Relaxed structures from a DFT study of the etch step (*Ge)(*Si)SiCl2 + HCl(g) → (*Si)SiCl3 + *GeH (HCl breaking the Si-Ge back bond; once the site has reacted with 1 Cl2; Ge in place of one of the site's Si neighbours) on Si(100)-(2×1), with one Cl on each dimer atom

They can include metastable forms and reference structures, such as a clean host or a free molecule. Learned potentials proposed many of the starting structures, and made any amorphous part.

A slab (Cl11GeH17Si55), relaxed in r2SCAN+rVV10 with the first 32 atoms held:
84
Lattice="10.8715 0 0 0 10.8715 0 0 0 27.5" pbc="T T F"
H 0.805 0.805 6.004
H 6.24 0.804 6
H 1.913 1.913 6.004
H 7.35 1.914 6
H 3.523 3.523 6.004
H 8.958 3.522 6
H 4.63 4.63 6.004
H 10.068 4.632 6
H 0.804 6.24 6
H 6.241 6.241 6.004
H 1.914 7.35 6
H 7.348 7.348 6.004
H 3.522 8.958 6
H 8.959 8.959 6.004
H 4.632 10.068 6
H 10.066 10.066 6.004
Si 0 0 6.927
Si 5.436 0 6.927
Si 2.718 2.718 6.927
Si 8.154 2.718 6.927
Si 0 5.436 6.927
Si 5.436 5.436 6.927
Si 2.718 8.154 6.927
Si 8.154 8.154 6.927
Si 4.077 1.359 8.286
Si 9.513 1.359 8.286
Si 1.359 4.077 8.286
Si 6.795 4.077 8.286
Si 4.077 6.795 8.286
Si 9.513 6.795 8.286
Si 1.359 9.513 8.286
Si 6.795 9.513 8.286
Si 2.722 0.004 9.626
Si 8.132 0.026 9.639
Si 5.463 2.706 9.641
Si 2.693 5.446 9.643
Si 0.022 8.132 9.636
Si 5.429 8.148 9.625
Si 10.849 2.742 9.669
Si 8.176 5.411 9.663
Si 4.08 4.075 10.931
Si 9.516 9.517 10.909
Si 1.369 1.371 10.964
Si 6.789 6.784 10.956
Si 4.072 9.508 10.978
Si 6.812 1.384 11.071
Si 9.507 4.078 11.126
Si 1.34 6.772 11.067
Si 8.205 8.126 12.24
Si 10.822 0.032 12.253
Si 2.818 2.666 12.288
Si 5.358 5.474 12.287
Si 2.672 8.223 12.364
Si 5.476 10.794 12.353
Si 8.095 2.764 12.545
Si 0.038 5.41 12.529
Si 4.052 1.197 13.672
Si 4.122 6.947 13.665
Si 1.219 9.537 13.671
Si 6.932 9.485 13.651
Si 9.579 1.351 13.778
Ge 1.576 3.988 13.829
Si 6.572 4.178 13.805
Si 9.434 6.81 13.771
Si 2.208 0.358 14.916
Si 5.956 7.793 14.903
Si 10.321 8.651 14.946
Si 8.681 10.382 14.936
Si 0.57 2.147 15.006
Si 7.571 5.979 14.977
Si 5.229 2.636 15.078
Si 2.958 5.545 15.109
Cl 6.764 2.112 16.313
Cl 1.446 6.182 16.311
Cl 3.655 2.68 16.486
Cl 4.52 5.489 16.542
Cl 5.529 8.568 16.761
Cl 2.625 10.466 16.782
Cl 8.098 5.56 16.923
Cl 0.079 2.578 16.954
Cl 10.617 8.47 16.977
Cl 8.338 10.571 16.957
H 3.041 4.923 18.674
Cl 2.223 4.581 19.601

A slab (Cl11GeH17Si55), relaxed in r2SCAN+rVV10 with the first 32 atoms held:
84
Lattice="10.8715 0 0 0 10.8715 0 0 0 27.5" pbc="T T F"
H 0.805 0.805 6.004
H 6.24 0.804 6
H 1.913 1.913 6.004
H 7.35 1.914 6
H 3.523 3.523 6.004
H 8.958 3.522 6
H 4.63 4.63 6.004
H 10.068 4.632 6
H 0.804 6.24 6
H 6.241 6.241 6.004
H 1.914 7.35 6
H 7.348 7.348 6.004
H 3.522 8.958 6
H 8.959 8.959 6.004
H 4.632 10.068 6
H 10.066 10.066 6.004
Si 0 0 6.927
Si 5.436 0 6.927
Si 2.718 2.718 6.927
Si 8.154 2.718 6.927
Si 0 5.436 6.927
Si 5.436 5.436 6.927
Si 2.718 8.154 6.927
Si 8.154 8.154 6.927
Si 4.077 1.359 8.286
Si 9.513 1.359 8.286
Si 1.359 4.077 8.286
Si 6.795 4.077 8.286
Si 4.077 6.795 8.286
Si 9.513 6.795 8.286
Si 1.359 9.513 8.286
Si 6.795 9.513 8.286
Si 2.722 0.004 9.626
Si 8.132 0.026 9.638
Si 5.463 2.706 9.642
Si 2.693 5.446 9.643
Si 0.022 8.132 9.636
Si 5.43 8.147 9.625
Si 10.849 2.742 9.668
Si 8.175 5.411 9.664
Si 4.08 4.076 10.932
Si 9.516 9.516 10.908
Si 1.369 1.372 10.963
Si 6.786 6.782 10.961
Si 4.075 9.508 10.977
Si 6.813 1.384 11.07
Si 9.507 4.077 11.125
Si 1.341 6.773 11.065
Si 10.822 0.033 12.25
Si 8.204 8.127 12.239
Si 2.816 2.668 12.289
Si 5.354 5.473 12.296
Si 2.675 8.223 12.362
Si 5.477 10.794 12.353
Si 8.095 2.762 12.544
Si 0.039 5.41 12.525
Si 4.051 1.197 13.67
Si 4.117 6.951 13.675
Si 1.222 9.538 13.664
Si 6.934 9.487 13.652
Si 9.581 1.35 13.776
Ge 1.576 3.992 13.831
Si 6.574 4.173 13.808
Si 9.435 6.809 13.766
Si 2.208 0.357 14.912
Si 5.959 7.795 14.903
Si 10.327 8.646 14.936
Si 8.688 10.38 14.935
Si 0.571 2.148 15.004
Si 7.574 5.979 14.973
Si 5.222 2.635 15.081
Si 2.961 5.541 15.124
Cl 6.739 2.09 16.329
Cl 1.476 6.125 16.384
Cl 3.633 2.692 16.471
Cl 4.566 5.48 16.52
Cl 5.536 8.567 16.764
Cl 2.63 10.468 16.778
Cl 8.105 5.56 16.919
Cl 0.074 2.569 16.954
Cl 10.641 8.458 16.962
Cl 8.357 10.566 16.958
H 3.294 4.83 18.658
Cl 2.578 4.335 19.601

A slab (Cl11GeH17Si55), relaxed in r2SCAN+rVV10 with the first 32 atoms held:
84
Lattice="10.8715 0 0 0 10.8715 0 0 0 27.5" pbc="T T F"
H 0.805 0.805 6.004
H 6.24 0.804 6
H 1.913 1.913 6.004
H 7.35 1.914 6
H 3.523 3.523 6.004
H 8.958 3.522 6
H 4.63 4.63 6.004
H 10.068 4.632 6
H 0.804 6.24 6
H 6.241 6.241 6.004
H 1.914 7.35 6
H 7.348 7.348 6.004
H 3.522 8.958 6
H 8.959 8.959 6.004
H 4.632 10.068 6
H 10.066 10.066 6.004
Si 0 0 6.927
Si 5.436 0 6.927
Si 2.718 2.718 6.927
Si 8.154 2.718 6.927
Si 0 5.436 6.927
Si 5.436 5.436 6.927
Si 2.718 8.154 6.927
Si 8.154 8.154 6.927
Si 4.077 1.359 8.286
Si 9.513 1.359 8.286
Si 1.359 4.077 8.286
Si 6.795 4.077 8.286
Si 4.077 6.795 8.286
Si 9.513 6.795 8.286
Si 1.359 9.513 8.286
Si 6.795 9.513 8.286
Si 2.723 0.004 9.626
Si 8.132 0.026 9.637
Si 5.463 2.706 9.642
Si 2.693 5.446 9.643
Si 0.022 8.131 9.636
Si 5.43 8.147 9.625
Si 10.848 2.743 9.667
Si 8.175 5.412 9.665
Si 4.08 4.076 10.933
Si 9.513 9.514 10.908
Si 1.368 1.371 10.961
Si 6.786 6.782 10.961
Si 4.076 9.51 10.977
Si 6.812 1.383 11.07
Si 9.509 4.077 11.125
Si 1.341 6.772 11.065
Si 10.822 0.031 12.247
Si 8.202 8.128 12.242
Si 2.813 2.667 12.286
Si 5.354 5.474 12.297
Si 2.675 8.223 12.36
Si 5.478 10.793 12.356
Si 8.094 2.763 12.543
Si 0.04 5.411 12.527
Si 4.047 1.198 13.668
Si 4.116 6.953 13.674
Si 1.219 9.535 13.662
Si 6.932 9.486 13.66
Si 9.578 1.348 13.772
Ge 1.583 3.999 13.831
Si 6.572 4.17 13.809
Si 9.433 6.806 13.766
Si 2.209 0.352 14.91
Si 5.958 7.79 14.908
Si 10.326 8.643 14.937
Si 8.689 10.379 14.938
Si 0.575 2.147 14.987
Si 7.572 5.975 14.974
Si 5.215 2.635 15.082
Si 2.976 5.54 15.13
Cl 6.732 2.07 16.319
Cl 1.484 6.125 16.383
Cl 3.63 2.676 16.481
Cl 4.578 5.457 16.499
Cl 5.538 8.554 16.773
Cl 2.625 10.459 16.775
Cl 0.04 2.555 16.946
Cl 8.109 5.553 16.918
Cl 10.637 8.449 16.962
Cl 8.37 10.571 16.964
H 1.596 3.901 18.519
Cl 2.278 4.226 19.555

A slab (Cl11GeH17Si55), relaxed in r2SCAN+rVV10 with the first 32 atoms held:
84
Lattice="10.8715 0 0 0 10.8715 0 0 0 27.5" pbc="T T F"
H 0.805 0.805 6.004
H 6.24 0.804 6
H 1.913 1.913 6.004
H 7.35 1.914 6
H 3.523 3.523 6.004
H 8.958 3.522 6
H 4.63 4.63 6.004
H 10.068 4.632 6
H 0.804 6.24 6
H 6.241 6.241 6.004
H 7.348 7.348 6.004
H 1.914 7.35 6
H 3.522 8.958 6
H 8.959 8.959 6.004
H 4.632 10.068 6
H 10.066 10.066 6.004
Si 0 0 6.927
Si 5.436 0 6.927
Si 2.718 2.718 6.927
Si 8.154 2.718 6.927
Si 0 5.436 6.927
Si 5.436 5.436 6.927
Si 2.718 8.154 6.927
Si 8.154 8.154 6.927
Si 4.077 1.359 8.286
Si 9.513 1.359 8.286
Si 1.359 4.077 8.286
Si 6.795 4.077 8.286
Si 4.077 6.795 8.286
Si 9.513 6.795 8.286
Si 1.359 9.513 8.286
Si 6.795 9.513 8.286
Si 8.144 0.02 9.642
Si 5.456 2.719 9.647
Si 10.852 2.731 9.631
Si 0.047 8.135 9.638
Si 5.418 8.147 9.644
Si 2.751 10.825 9.638
Si 8.12 5.439 9.652
Si 2.698 5.472 9.651
Si 1.364 1.331 10.897
Si 4.085 4.112 10.944
Si 9.545 9.512 10.912
Si 9.474 4.08 11.007
Si 6.732 6.785 11.017
Si 6.791 1.363 11.054
Si 1.392 6.831 11.1
Si 4.074 9.451 11.068
Si 2.739 2.691 12.176
Si 8.181 8.168 12.227
Si 10.811 5.462 12.346
Si 0.037 10.857 12.26
Si 8.152 2.734 12.436
Si 5.338 5.445 12.428
Si 5.456 10.809 12.394
Si 2.753 8.162 12.594
Si 4.004 1.321 13.593
Ge 1.382 4.054 13.564
Si 9.619 1.349 13.671
Si 6.761 4.143 13.748
Si 9.469 6.852 13.684
Si 6.972 9.538 13.687
Si 1.322 9.608 13.821
Si 4.185 6.842 14.028
H 2.412 5.023 14.143
Si 0.495 2.307 14.897
Si 5.311 2.705 14.901
Si 10.356 8.641 14.92
Si 8.78 10.434 14.923
Si 2.198 0.624 14.958
Si 7.714 5.937 14.953
Si 6.166 7.79 14.972
Cl 3.815 3.58 16.006
Si 3.277 6.514 16.238
Cl 6.36 1.62 16.268
Cl 1.504 5.589 16.643
Cl 2.908 8.497 16.562
Cl 10.773 2.769 16.807
Cl 8.2 5.373 16.87
Cl 10.499 8.163 16.912
Cl 6.226 8.602 16.872
Cl 8.77 10.851 16.945
Cl 2.659 0.57 16.97
Cl 4.56 6.011 17.751
